Relaxed structures: amorphous SiO2/HfO2 with an oxide layer of 50% Rb and 50% Y

Each slab has the added oxide between SiO2 below and HfO2 above. Learned potentials melted, quenched and relaxed it. DFT then relaxed only its middle, for up to 12 steps.

A slab (Hf24O104Rb4Si24Y4), relaxed in r2SCAN:
160
Lattice="10.5 0 0 0 10.5 0 0 0 29" pbc="T T F"
O 2.196 9.582 5.004
O 3.457 1.497 5.143
O 4.907 9.695 5.162
O 2.229 6.995 5.289
O 3.56 4.339 5.386
O 10.252 8.343 5.519
Si 3.481 10.419 5.574
Si 1.383 8.343 5.723
O 7.583 8.795 5.774
Si 3.714 2.834 6.073
Si 2.72 5.62 6.053
Si 6.082 9.27 6.239
O 10.402 2.577 6.284
O 9.355 0.16 6.359
O 1.267 4.969 6.373
Si 9.071 9.065 6.43
O 5.261 2.635 6.593
Si 0.986 3.529 7.047
O 6.335 0.138 7.054
Si 9.438 1.567 7.14
O 5.471 8.047 7.103
O 2.467 2.821 7.17
O 3.37 10.364 7.214
O 7.912 2.169 7.293
O 3.667 6.087 7.299
O 1.453 8.596 7.329
Si 6.341 1.71 7.409
O 9.073 8.654 8.018
Si 4.519 7.212 8.111
Si 2.511 9.425 8.232
O 0.241 3.894 8.421
O 10.253 1.353 8.534
O 7.659 4.688 8.451
O 9.43 6.233 8.759
O 3.45 8.221 8.822
O 5.811 1.66 8.931
Si 9.306 4.62 8.924
O 5.228 6.131 9.093
Si 8.799 7.662 9.234
Si 6.737 5.676 9.423
O 1.715 10.225 9.354
O 7.29 7.212 9.515
Si 0.952 1.159 9.664
O 2.098 2.291 9.666
O 9.178 3.975 10.395
Si 5.67 1.742 10.536
O 2.822 4.817 10.544
O 9.251 8.458 10.578
Si 2.896 3.274 10.749
O 6.755 4.901 10.849
Rb 1.385 6.965 10.796
O 4.457 2.735 10.857
O 7.119 2.3 11.014
O 0.436 1.065 11.201
O 5.473 0.334 11.328
Si 7.831 3.722 11.309
Si 8.537 8.308 12.085
O 2.235 2.824 12.187
O 7.049 8.995 12.226
Rb 4.677 5.983 12.376
O 8.515 6.755 12.356
Si 1.358 1.51 12.513
Si 5.672 9.845 12.623
O 4.261 8.932 12.725
O 2.419 0.318 12.843
O 8.243 3.705 12.821
O 9.58 9.07 13.117
O 1.667 8.421 13.482
Rb 8.319 1.093 13.604
Si 2.942 9.484 13.586
O 0.401 1.833 13.729
Y 8.674 5.413 13.974
O 5.821 0.016 14.069
Si 0.21 8.607 14.245
O 6.412 5.394 14.46
O 0.134 4.645 14.809
O 10.145 7.212 14.848
O 3.293 9.65 15.147
Hf 0.476 2.774 15.511
O 0.197 9.587 15.524
O 6.488 7.872 15.611
Si 6.611 6.228 15.807
Rb 4.597 3.34 15.948
O 9.403 1.811 16.041
O 2.115 1.927 16.101
O 8.235 6.087 16.129
Y 5.375 9.688 16.143
Hf 0.218 5.867 16.474
Y 8.577 8.394 16.506
O 7.54 10.389 16.846
O 2.05 6.383 16.853
Y 1.912 10.45 16.865
O 5.697 5.743 17.043
O 0.13 4.031 17.329
O 9.961 7.246 17.739
O 3.9 10.236 17.738
Hf 8.659 1.261 17.757
O 7.427 2.683 18.12
O 4.238 7.712 18.321
O 7.266 8.172 18.309
O 2.751 4.096 18.447
O 0.397 1.598 18.484
Hf 2.874 6.238 18.664
O 0.638 9.403 18.687
Hf 6.046 6.645 18.852
Hf 0.713 3.637 19.226
O 7.508 5.433 19.395
O 0.905 5.656 19.4
Hf 0.228 7.605 19.523
O 8.869 0.213 19.581
Hf 4.058 9.394 19.637
O 4.525 5.415 19.677
O 5.748 10.441 19.763
Hf 7.535 3.61 19.864
Hf 7.379 9.382 19.936
Hf 0.6 0.372 20.047
Hf 3.924 3.559 20.002
O 2.493 0.089 20.128
O 2.285 7.698 20.151
O 9.416 3.014 20.258
O 2.109 2.709 20.447
O 5.712 2.801 20.361
O 5.745 7.951 20.433
O 9.075 8.001 20.448
O 0.453 3.997 22.035
O 3.952 3.996 22.037
O 7.455 3.997 22.035
O 0.453 9.245 22.017
O 3.949 9.244 22.017
O 7.452 9.245 22.019
O 0.454 1.474 22.226
O 3.957 1.471 22.226
O 7.456 1.473 22.227
O 0.453 6.719 22.218
O 3.954 6.719 22.22
O 7.454 6.718 22.219
Hf 2.206 2.588 22.522
Hf 5.705 2.588 22.522
Hf 9.205 2.589 22.521
Hf 2.204 7.836 22.502
Hf 5.704 7.836 22.501
Hf 9.204 7.834 22.502
Hf 0.454 5.255 23.615
Hf 3.954 5.256 23.616
Hf 7.454 5.255 23.616
Hf 0.455 10.499 23.605
Hf 3.955 10.497 23.605
Hf 7.456 10.499 23.606
O 2.205 1.149 24.041
O 5.707 1.148 24.044
O 9.205 1.148 24.044
O 2.202 3.963 23.99
O 5.704 3.964 23.99
O 9.203 3.963 23.991
O 2.203 6.405 24.035
O 5.704 6.406 24.037
O 9.204 6.405 24.037
O 2.205 9.21 23.97
O 5.703 9.21 23.969
O 9.207 9.208 23.97

A slab (Hf24O104Rb4Si24Y4), relaxed in r2SCAN:
160
Lattice="10.5 0 0 0 10.5 0 0 0 29" pbc="T T F"
O 2.8 1.732 5.052
O 3.78 4.45 5.145
O 2.109 9.531 5.284
O 5.702 6.305 5.4
O 2.849 6.98 5.477
Si 3.501 2.99 5.834
Si 4.111 5.93 5.795
O 8.087 7.658 5.87
Si 2.239 0.499 5.982
Si 1.842 8.138 6.126
O 0.204 7.961 6.182
O 4.866 2.257 6.324
O 8.111 5.045 6.273
Si 7.133 6.383 6.272
O 0.777 1.049 6.409
O 9.102 10.183 6.387
Si 9.228 8.556 6.64
O 8.94 2.442 6.697
Si 9.775 1.052 6.996
O 2.535 3.349 7.099
O 3.264 0.193 7.264
Si 8.142 3.76 7.298
O 4.159 5.885 7.419
O 6.579 3.515 7.576
O 2.259 8.384 7.695
Si 5.511 2.351 7.798
O 6.653 6.576 7.814
O 4.837 8.443 7.828
O 8.918 8.432 8.23
Si 3.508 9.333 8.158
Si 5.133 6.892 8.263
O 6.283 1.079 8.444
O 9.939 0.973 8.616
Si 2.794 3.078 8.668
O 8.663 4.085 8.809
O 4.367 2.756 8.867
O 1.873 1.825 9.204
O 2.346 4.36 9.539
O 3.677 9.735 9.697
Si 0.439 1.407 9.833
O 4.753 6.756 9.795
Si 8.575 8.773 9.776
Si 6.946 0.981 9.929
O 8.014 10.293 9.957
Si 8.821 3.483 10.293
O 7.648 2.344 10.528
O 10.248 2.742 10.473
O 7.357 7.925 10.493
O 9.942 8.528 10.576
O 5.667 4.358 10.693
O 5.695 0.709 10.893
O 0.472 0.33 11.037
Si 4.895 5.682 10.989
Si 4.429 10.195 11.048
Si 2.159 4.531 11.144
O 0.783 5.341 11.42
O 8.766 4.555 11.534
O 3.411 5.455 11.653
Si 0.336 9.297 11.72
O 3.319 0.51 11.849
O 2.278 3.056 11.835
O 5.149 8.946 11.826
Si 6.462 7.957 11.857
O 5.801 6.495 12.123
O 1.653 8.694 12.279
Si 9.994 5.31 12.435
Si 3.128 1.892 12.666
Y 6.307 3.674 12.694
O 9.418 6.761 12.922
O 9.745 9.406 13.034
O 4.577 2.475 13.053
O 7.349 8.345 13.166
Rb 10.123 1.889 13.472
O 10.472 4.514 13.713
Si 8.919 8.124 13.687
Rb 3.437 7.238 13.75
O 2.421 1.633 14.067
O 7.703 3.05 14.155
O 5.281 4.716 14.432
Rb 6.789 0.199 14.96
Rb 1.422 9.762 15.108
Y 3.759 3.225 15.15
O 8.959 8.214 15.305
Y 6.956 4.281 15.716
Y 0.303 5.051 15.771
O 1.671 6.821 15.834
O 5.466 2.344 16.01
O 1.678 3.314 16.029
O 8.695 5.642 15.961
Hf 8.514 7.202 17.197
O 6.848 8.537 17.431
O 3.654 8.584 17.517
O 3.384 0.914 17.598
O 10.175 3.65 17.596
O 6.742 6.014 17.558
O 0.005 1.03 17.679
O 3.639 3.374 17.65
O 7.164 3.373 17.737
O 3.68 6.034 17.711
Hf 2.014 7.217 17.721
O 7.145 0.868 17.751
Hf 1.747 2.353 17.77
O 10.488 6.449 17.752
Hf 5.294 2.153 17.987
Hf 5.249 7.424 18.102
Hf 8.79 2.236 18.239
O 9.007 8.935 18.65
O 1.546 8.946 18.746
Hf 7.121 9.886 19.064
Hf 3.48 10.062 19.072
Hf 3.541 4.696 19.219
Hf 10.419 4.95 19.201
Hf 0.041 10.153 19.204
O 1.68 3.681 19.26
Hf 7.027 4.796 19.251
O 5.318 3.614 19.463
O 8.642 6.164 19.508
O 5.304 8.874 19.465
O 5.194 0.829 19.58
O 1.806 6.153 19.596
O 8.775 0.817 19.717
O 1.793 0.857 19.669
O 8.773 3.595 19.692
O 5.294 6.139 19.71
O 0.01 4.965 21.314
O 3.51 4.964 21.31
O 7.01 4.963 21.312
O 0.009 10.215 21.31
O 3.511 10.213 21.311
O 7.01 10.214 21.312
O 0.01 2.241 21.508
O 3.51 2.24 21.507
O 7.011 2.241 21.508
O 0.011 7.493 21.505
O 3.51 7.491 21.509
O 7.012 7.49 21.508
Hf 1.759 1.128 21.793
Hf 5.261 1.128 21.795
Hf 8.759 1.129 21.795
Hf 1.76 6.379 21.796
Hf 5.26 6.378 21.796
Hf 8.761 6.378 21.796
Hf 0.011 3.714 22.896
Hf 3.511 3.714 22.894
Hf 7.01 3.715 22.896
Hf 0.011 8.963 22.894
Hf 3.511 8.964 22.895
Hf 7.012 8.963 22.895
O 1.759 2.568 23.319
O 5.26 2.568 23.32
O 8.761 2.57 23.32
O 1.763 5.009 23.268
O 5.256 5.009 23.269
O 8.757 5.01 23.27
O 1.759 7.818 23.32
O 5.261 7.818 23.32
O 8.763 7.818 23.32
O 1.759 10.259 23.266
O 5.26 10.258 23.268
O 8.759 10.258 23.268

A slab (Hf24O104Rb4Si24Y4), relaxed in r2SCAN:
160
Lattice="10.5 0 0 0 10.5 0 0 0 30" pbc="T T F"
O 2.996 5.014 5.378
O 5.246 6.572 5.719
O 5.366 3.873 5.779
Si 4.455 5.193 6.081
O 0.257 4.085 6.342
O 7.318 8.254 6.313
Si 1.819 4.564 6.445
O 7.016 1.911 6.518
O 10.146 8.079 6.667
Si 5.887 7.631 6.803
O 3.101 0.407 6.899
Si 5.922 2.995 7.039
O 2.465 3.141 6.967
O 1.563 6.036 7.109
O 4.772 8.794 7.056
Si 8.675 8.676 7.151
O 8.685 10.321 7.2
Si 0.922 7.451 7.548
O 2.119 8.527 7.485
Si 8.118 1.306 7.551
Si 3.167 1.871 7.647
Si 3.418 9.474 7.632
O 9.255 2.443 7.663
O 4.248 5.209 7.739
O 4.739 2.2 7.795
Si 10.026 3.853 7.796
O 6.521 4.073 8.13
O 9.201 5.213 8.196
O 6.17 6.789 8.177
Si 5.619 5.339 8.649
O 8.483 7.932 8.577
O 0.644 3.569 8.95
O 7.323 1.287 8.966
O 0.328 7.123 9.041
O 2.486 1.594 9.102
Si 9.276 6.598 9.095
O 3.622 9.763 9.235
Si 2.685 0.304 10.065
O 5.468 5.428 10.22
Rb 6.184 8.8 10.242
O 1.189 10.321 10.399
Si 7.087 1.626 10.559
Si 0.678 3.368 10.566
O 8.77 6.315 10.603
O 5.539 1.395 10.96
O 10.335 2.025 10.96
O 2.202 3.182 11.048
O 7.476 3.09 11.123
O 0.172 4.738 11.263
O 7.901 0.539 11.363
O 3.418 0.27 11.473
Si 0.417 0.625 11.625
Si 5.123 5.657 11.822
Si 9.509 5.655 11.929
O 3.63 5.075 11.987
O 9.944 9.954 12.143
Si 4.624 0.995 12.273
O 5.227 7.165 12.274
Si 2.98 3.662 12.378
O 7.604 8.764 12.494
Rb 1.971 8.344 12.625
Si 8.405 10.107 12.595
Si 7.332 3.696 12.65
O 6.038 4.65 12.694
O 1.343 0.982 12.846
O 3.981 2.419 12.846
O 8.606 4.658 12.808
O 10.014 6.788 12.952
O 5.147 10.481 13.376
O 2.027 3.886 13.64
O 7.222 2.652 13.875
O 8.28 0.303 14.049
Y 6.142 8.294 13.952
Y 2.064 1.817 14.611
Si 9.445 7.069 14.572
O 3.1 7.045 14.721
O 7.841 7.154 14.702
Si 7.694 1.496 15.002
O 10.286 8.372 15.045
Y 1.617 5.469 15.208
O 10.02 5.777 15.357
O 0.773 0.783 15.91
O 6.473 0.92 15.896
O 8.829 2.149 15.951
O 3.773 1.842 16.097
O 1.359 3.385 16.123
O 5.362 8.625 16.077
O 2.962 9.472 16.393
Rb 7.72 4.857 16.515
Hf 3.689 7.485 16.499
Hf 4.73 0.054 16.561
O 3.499 5.199 16.566
Y 0.731 9.299 16.711
Hf 10.471 2.174 17.194
Hf 3.161 3.393 17.199
O 1.752 7.222 17.225
O 10.337 0.346 18.324
O 9.47 3.498 18.329
O 4.537 0.139 18.514
O 1.726 2.755 18.493
O 4 7.124 18.688
O 4.201 3.505 18.944
O 10.311 7.163 18.955
Hf 1.775 7.004 19.2
O 7.098 7.588 19.529
O 7.15 2.379 19.779
O 1.912 9.147 19.753
Rb 7.194 10.317 19.839
O 1.945 5.147 19.909
O 7.135 4.956 20.018
Hf 8.776 3.495 20.124
Hf 5.317 7.005 20.139
Hf 0.273 0.052 20.219
Hf 2.562 3.286 20.243
Hf 3.514 10.436 20.215
Hf 5.709 3.523 20.319
Hf 8.856 7.006 20.267
O 1.922 1.227 20.463
O 4.417 1.845 20.849
O 9.765 1.754 20.787
O 4.642 8.794 20.816
O 9.659 8.864 20.819
O 4.62 5.237 20.878
O 9.644 5.234 20.85
O 8.357 0.013 22.445
O 8.358 3.49 22.446
O 8.371 7.001 22.441
O 3.106 0.013 22.456
O 3.107 3.491 22.454
O 3.12 7.001 22.451
O 0.398 6.999 22.642
O 5.646 7 22.639
O 0.387 0.003 22.651
O 5.635 0.003 22.651
O 0.388 3.496 22.652
O 5.636 3.496 22.65
Hf 9.771 1.749 22.935
Hf 4.519 1.75 22.942
Hf 4.531 5.249 22.933
Hf 9.784 5.247 22.928
Hf 9.783 8.75 22.927
Hf 4.531 8.751 22.935
Hf 1.861 0.001 24.042
Hf 7.114 0.002 24.034
Hf 1.863 3.496 24.041
Hf 7.114 3.496 24.034
Hf 1.869 6.998 24.035
Hf 7.121 6.999 24.027
O 3.157 1.752 24.423
O 8.408 1.751 24.414
O 3.165 5.248 24.405
O 8.415 5.248 24.397
O 3.165 8.752 24.407
O 8.416 8.753 24.396
O 0.713 1.749 24.465
O 5.966 1.751 24.463
O 0.724 5.252 24.459
O 5.976 5.254 24.455
O 0.723 8.746 24.458
O 5.977 8.747 24.457

A slab (Hf24O104Rb4Si24Y4), relaxed in r2SCAN:
160
Lattice="10.5 0 0 0 10.5 0 0 0 30" pbc="T T F"
O 10.183 8.895 5.466
O 0.717 1.18 5.689
O 9.416 6.224 5.737
O 10.373 3.712 5.815
O 7.665 4.291 6.086
O 4.187 0.811 6.184
O 5.076 3.48 6.229
Si 9.2 7.764 6.232
Si 0.645 10.102 6.161
O 7.568 8.087 6.285
O 2.205 9.547 6.316
O 2.51 2.918 6.365
Si 9.216 4.729 6.39
Si 0.905 2.618 6.491
O 4.89 8.663 6.639
Si 3.995 2.358 6.758
Si 6.223 4.49 6.834
O 5.842 6.102 6.796
Si 3.746 9.859 6.857
Si 6.169 7.696 7.094
O 10.27 10.38 7.494
O 9.73 7.758 7.766
O 9.373 4.705 8.021
O 0.59 2.769 8.111
O 4.166 2.169 8.378
O 6.368 3.982 8.362
Si 9.988 9.17 8.508
O 3.679 10.112 8.477
O 6.127 0.39 8.659
O 6.428 7.874 8.718
Si 10.389 3.931 9.033
Si 4.596 0.791 9.14
O 0.977 9.071 9.128
O 8.571 9.499 9.185
O 1.224 4.719 9.521
Si 7.474 0.165 9.595
O 4.03 4.515 9.747
O 8.286 1.547 9.762
Si 5.644 4.336 9.773
O 2.691 6.865 9.877
Si 6.91 7.149 10.106
O 9.416 3.649 10.295
Si 2.596 5.213 10.332
O 6.225 5.738 10.259
Si 1.748 8.129 10.271
O 8.514 6.987 10.369
O 4.112 0.846 10.682
O 6.504 3.283 10.724
Si 8.079 2.82 10.782
O 0.558 7.392 11.115
O 6.931 10.413 11.09
Rb 0.498 1.108 11.208
O 2.559 9.222 11.182
O 6.28 7.935 11.364
Si 9.516 7.383 11.591
O 2.475 4.931 11.862
O 9.261 8.966 11.932
Si 3.473 10.421 11.919
Si 6.294 9.348 12.101
O 8.456 2.595 12.319
O 4.811 9.716 12.534
O 9.262 6.507 12.917
O 2.611 0.651 13.03
Rb 2.771 7.16 13.264
Si 8.845 9.465 13.425
O 9.26 0.497 13.508
O 7.191 9.255 13.47
Si 8.317 1.844 13.792
O 6.809 1.43 14.047
Rb 1.061 3.855 14.153
Rb 6.295 4.368 14.539
O 9.525 8.56 14.53
Si 9.469 6.895 14.559
O 9.049 2.672 14.934
O 0.451 6.416 14.943
O 3.848 9.234 14.882
Y 5.958 10.325 15.329
O 8.203 6.45 15.404
Y 2.6 0.398 15.57
O 3.176 6.855 15.895
O 4.504 1.3 15.954
Si 3.966 8.233 16.18
O 0.548 0.476 16.448
O 5.568 8.145 16.425
O 7.47 0.199 16.784
Hf 1.35 6.59 16.854
Y 9.102 1.784 17.019
O 6.711 3.648 17.108
O 3.805 3.665 17.229
O 3.099 9.175 17.237
O 0.56 4.905 17.354
Y 7.242 6.827 17.39
O 0.217 8.079 17.387
Hf 5.297 2.395 17.576
Hf 0.573 9.875 18.174
O 8.568 5.349 18.396
O 5.276 0.359 18.474
O 2.556 6.373 18.532
O 2.18 0.773 18.579
O 5.64 5.861 18.614
O 9.288 0.01 18.722
O 7.582 2.015 18.802
O 10.355 2.51 18.784
Hf 3.72 4.672 18.928
Hf 7.189 10.294 18.878
O 6.894 8.285 19.117
Hf 10.358 4.55 19.196
Hf 3.624 9.938 19.222
Hf 7.146 4.171 19.299
O 5.192 3.321 19.425
O 1.669 8.93 19.65
O 2.107 3.728 19.72
O 4.112 8.316 20.229
Hf 9.069 1.679 20.343
Hf 1.997 1.84 20.325
O 8.818 3.673 20.358
Hf 5.709 7.027 20.352
Hf 2.198 7.16 20.391
O 0.586 5.898 20.574
O 7.539 0.358 20.768
O 3.593 0.683 20.766
O 0.369 0.817 20.827
O 7.044 5.609 20.8
O 3.902 5.844 20.762
O 2.116 1.841 22.478
O 5.615 1.838 22.478
O 9.122 1.843 22.479
O 2.114 7.091 22.476
O 5.619 7.087 22.474
O 9.126 7.093 22.477
O 2.112 4.563 22.674
O 5.615 4.561 22.671
O 9.116 4.564 22.671
O 2.117 9.814 22.677
O 5.616 9.811 22.672
O 9.118 9.814 22.676
Hf 0.367 0.429 22.964
Hf 3.865 0.427 22.963
Hf 7.365 0.425 22.963
Hf 0.365 5.68 22.96
Hf 3.863 5.675 22.956
Hf 7.364 5.676 22.959
Hf 2.112 3.091 24.063
Hf 5.612 3.089 24.063
Hf 9.115 3.092 24.063
Hf 2.116 8.339 24.063
Hf 5.616 8.337 24.061
Hf 9.119 8.341 24.065
O 0.366 1.799 24.436
O 3.864 1.794 24.436
O 7.361 1.794 24.434
O 0.366 7.047 24.437
O 3.867 7.042 24.43
O 7.366 7.044 24.43
O 0.362 4.241 24.489
O 3.864 4.235 24.484
O 7.364 4.237 24.485
O 0.368 9.489 24.493
O 3.868 9.484 24.488
O 7.364 9.486 24.489

A slab (Hf24O104Rb4Si24Y4), relaxed in r2SCAN:
160
Lattice="10.5 0 0 0 10.5 0 0 0 29" pbc="T T F"
O 1.71 0.561 5.025
O 2.025 3.406 5.152
O 2.77 6.049 5.414
O 9.518 6.581 5.404
O 8.828 3.955 5.463
O 4.935 7.755 5.527
O 2.35 8.626 5.532
O 10.242 9.147 5.498
Si 1.447 2 5.745
O 10.325 1.927 5.868
Si 1.227 9.735 5.868
O 7.623 1.511 5.973
Si 3.375 7.465 5.983
Si 2.111 4.739 6.128
O 7.717 8.217 6.079
Si 8.882 2.516 6.24
Si 9.522 5.212 6.247
Si 9.323 7.994 6.187
Si 6.15 8.318 6.499
O 0.576 4.932 6.627
O 5.924 9.937 6.591
Si 6.875 0.625 7.139
O 2.175 1.933 7.203
O 3.033 4.495 7.424
O 1.116 10.161 7.457
O 8.635 5.38 7.614
O 3.365 7.484 7.608
O 9.944 7.774 7.693
O 8.842 2.826 7.838
O 5.944 7.46 7.879
O 8.086 10.448 7.984
O 5.98 1.523 8.131
Si 1.67 0.915 8.355
Si 8.258 4.146 8.59
Si 4.543 7.228 8.697
O 6.67 3.954 8.813
Si 3.442 4.387 8.991
O 2.827 0.275 9.219
Si 5.881 2.636 9.28
O 4.292 5.744 9.309
Si 10.277 7.943 9.318
O 0.725 1.791 9.351
O 4.348 3.094 9.364
Si 8.227 9.9 9.442
O 1.311 7.872 9.746
O 9.702 9.494 9.734
O 2.113 4.062 9.892
O 4.716 8.278 9.918
O 8.983 4.25 10.012
O 6.952 9.571 10.226
O 9.385 7.071 10.36
O 6.73 2.005 10.487
Si 1.412 2.724 10.524
Si 3.031 0.325 10.835
O 4.649 0.27 10.829
Si 5.429 9.365 10.87
O 2.435 1.757 11.335
Si 1.918 7.948 11.342
O 2.307 9.562 11.506
O 0.31 3.204 11.582
Si 9.385 3.983 11.558
O 3.009 6.931 11.739
Si 9.619 7.002 12.036
Si 6.756 2.42 12.087
O 0.545 7.751 12.244
O 8.319 3.023 12.297
O 9.593 5.383 12.306
O 5.635 9.103 12.42
O 5.678 3.462 12.514
O 6.841 0.971 12.859
O 8.619 7.674 12.995
Rb 5.88 6.153 13.137
Rb 2.797 4.641 13.487
Si 5.742 10.378 13.527
O 4.358 0.63 13.762
Rb 9.229 10.307 14.186
O 6.42 9.719 14.771
Rb 7.171 2.894 15.275
O 4.043 3.449 15.574
O 4.065 6.356 15.619
Y 9.164 7.038 15.582
Y 3.825 1.369 15.762
O 7.515 5.684 15.792
O 0.634 6.022 15.895
O 0.56 9.213 15.953
Y 2.254 7.665 16.1
Y 5.768 7.982 16.074
O 3.877 9.28 16.281
O 7.995 8.576 16.596
Hf 4.051 4.74 17.067
O 5.243 1.189 17.441
O 2.072 3.666 17.369
O 9.294 0.911 17.514
O 2.379 0.952 17.513
O 5.904 3.83 17.453
O 9.301 3.77 17.478
Hf 0.596 10.261 17.648
Hf 0.555 4.968 17.728
O 2.485 6.149 17.748
O 9.275 6.29 17.73
O 5.799 6.424 17.745
Hf 7.503 5.039 17.837
O 5.863 9.192 18.019
O 2.047 8.86 18.213
Hf 7.872 9.9 18.162
Hf 3.975 10.045 18.23
O 9.804 9.078 18.628
O 3.979 3.469 19.036
Hf 2.227 2.404 19.137
Hf 5.697 2.388 19.073
Hf 9.279 2.363 19.092
O 7.532 3.414 19.276
O 0.507 3.522 19.382
Hf 2.54 7.27 19.411
Hf 9.232 7.353 19.393
Hf 5.813 7.55 19.387
O 0.609 0.935 19.572
O 7.503 0.913 19.571
O 0.604 6.342 19.648
O 4.013 0.97 19.74
O 7.549 6.082 19.707
O 4.077 8.64 19.657
O 7.597 8.586 19.665
O 4.156 6.157 19.843
O 2.311 2.072 21.413
O 5.811 2.079 21.418
O 9.305 2.076 21.407
O 2.32 7.32 21.408
O 5.827 7.327 21.412
O 9.31 7.322 21.403
O 2.316 4.793 21.608
O 5.815 4.799 21.615
O 9.315 4.793 21.604
O 2.318 10.045 21.6
O 5.816 10.049 21.607
O 9.313 10.048 21.597
Hf 0.564 0.66 21.886
Hf 4.066 0.663 21.898
Hf 7.564 0.667 21.892
Hf 0.565 5.906 21.89
Hf 4.066 5.911 21.897
Hf 7.569 5.915 21.894
Hf 2.312 3.322 23
Hf 5.813 3.329 23.004
Hf 9.312 3.323 22.996
Hf 2.318 8.574 22.991
Hf 5.821 8.577 22.997
Hf 9.316 8.576 22.986
O 0.557 2.026 23.361
O 4.059 2.029 23.374
O 7.564 2.034 23.37
O 0.563 4.47 23.424
O 4.06 4.472 23.428
O 7.565 4.477 23.425
O 0.566 7.279 23.356
O 4.071 7.28 23.367
O 7.576 7.283 23.369
O 0.567 9.72 23.411
O 4.066 9.72 23.421
O 7.569 9.727 23.418

A slab (Hf24O104Rb4Si24Y4), relaxed in r2SCAN:
160
Lattice="10.5 0 0 0 10.5 0 0 0 29" pbc="T T F"
O 8.546 9.016 5.052
O 9.991 1.163 5.249
O 8.214 6.169 5.281
O 1.482 3.083 5.677
O 9.409 3.753 5.694
Si 7.879 7.685 5.815
Si 9.007 10.452 5.803
O 6.736 4.058 5.877
O 7.59 0.715 6.02
Si 10.462 2.546 6.038
O 2.165 5.665 5.96
O 6.249 7.796 5.97
Si 8.198 4.75 6.124
O 4.088 3.887 6.298
O 3.49 7.952 6.264
Si 2.477 4.132 6.445
O 5.176 10.099 6.486
Si 4.969 8.501 6.708
Si 5.566 3.624 6.926
Si 2.273 7.023 6.859
O 0.841 7.789 6.908
Si 6.334 0.602 7.038
O 9.816 9.944 7.128
O 5.664 2.043 7.239
O 8.616 7.689 7.253
O 10.492 2.224 7.62
Si 10.016 8.405 7.629
O 8.33 4.993 7.741
O 2.137 4.033 8.03
O 5.89 4.426 8.325
O 4.992 8.235 8.297
O 6.987 0.029 8.403
O 2.608 6.528 8.384
Si 7.31 4.896 9.005
O 1.276 0.459 9.139
Si 0.099 1.561 9.094
Si 3.655 7.686 9.203
O 10.334 8.061 9.171
Si 1.413 4.192 9.454
O 0.302 5.389 9.518
O 7.159 6.423 9.544
O 9.205 0.844 9.584
O 2.801 8.976 9.671
Si 7.809 0.048 9.771
O 0.643 2.849 9.935
O 7.801 3.929 10.192
Si 0.09 6.843 10.243
O 7.808 9.014 10.317
Si 1.899 10.143 10.406
O 2.672 4.385 10.498
O 4.295 6.995 10.494
O 4.906 2.705 10.566
Si 7.647 7.436 10.697
O 6.907 0.83 10.862
O 9.169 7.027 11.142
O 2.913 0.651 11.234
Si 3.934 3.811 11.284
O 1.188 6.971 11.363
O 0.766 9.742 11.432
Si 5.902 1.845 11.541
Si 8.212 3.626 11.776
O 4.881 4.974 11.933
Si 4.969 6.634 11.91
O 6.517 7.253 11.89
O 9.4 2.672 12.052
O 6.763 2.935 12.39
Si 3.357 1.285 12.644
O 3.372 2.971 12.596
O 8.313 5.015 12.592
O 5.009 1.05 12.669
Y 0.242 8.272 12.867
Rb 0.867 4.286 13.119
O 4.258 7.138 13.24
Rb 8.704 0.809 13.752
O 2.629 0.882 13.979
O 1.473 7.159 14.284
O 9.034 7.657 14.345
Y 5.516 3.576 14.402
Hf 8.257 5.836 14.365
Rb 6.11 9.246 14.386
O 0.357 9.736 14.591
O 6.446 5.383 14.874
Hf 3.237 6.802 15.005
O 6.767 2.024 15.177
O 3.471 4.752 15.269
O 9.599 4.882 15.355
Hf 1.274 0.704 15.56
O 4.152 8.326 15.828
O 10.11 1.543 16.046
Y 0.196 8.036 16.049
O 1.855 2.766 16.153
O 4.59 2.694 16.295
Si 3.23 3.564 16.402
O 2.083 7.034 16.808
Y 9.966 3.524 16.901
Hf 6.399 1.655 17.046
O 1.642 9.821 16.962
O 7.355 10.443 17.271
O 4.622 0.064 17.632
O 7.846 3.111 17.639
Hf 3.357 8.934 17.586
O 9.302 7.862 17.731
O 3.179 4.193 17.904
O 0.239 5.168 18.331
O 6.766 7.083 18.26
O 3.932 7.154 18.548
Hf 7.593 8.845 18.451
Hf 2.063 6.002 18.596
O 5.712 2.234 19.061
Rb 0.488 0.296 19.494
Hf 9.702 6.841 19.538
O 1.066 7.421 19.485
Hf 7.479 3.514 19.579
O 3.212 9.475 19.612
Hf 4.707 0.218 19.68
Hf 4.173 3.577 19.663
O 5.77 4.856 19.71
Hf 5.462 6.909 19.709
O 5.949 9.024 19.748
O 3.344 1.792 20.123
O 8.483 5.249 20.092
O 8.664 8.577 20.107
O 8.321 1.916 20.183
O 3.078 5.211 20.193
O 4.529 0.03 21.78
O 9.781 0.032 21.789
O 4.528 3.534 21.782
O 9.778 3.535 21.789
O 4.53 7.032 21.78
O 9.781 7.031 21.788
O 2.002 0.037 21.98
O 7.254 0.039 21.98
O 2 3.537 21.977
O 7.253 3.538 21.98
O 2.003 7.036 21.979
O 7.254 7.038 21.982
Hf 3.116 1.788 22.265
Hf 8.368 1.788 22.272
Hf 3.117 5.287 22.265
Hf 8.368 5.287 22.274
Hf 3.118 8.787 22.265
Hf 8.369 8.788 22.273
Hf 0.534 0.036 23.372
Hf 5.781 0.036 23.365
Hf 0.534 3.536 23.371
Hf 5.781 3.536 23.366
Hf 0.533 7.036 23.371
Hf 5.781 7.037 23.367
O 4.486 1.785 23.735
O 9.738 1.788 23.745
O 4.488 5.288 23.737
O 9.739 5.288 23.747
O 4.488 8.784 23.738
O 9.74 8.784 23.746
O 1.679 1.788 23.793
O 6.927 1.787 23.793
O 1.681 5.286 23.792
O 6.928 5.286 23.794
O 1.68 8.788 23.792
O 6.928 8.789 23.793
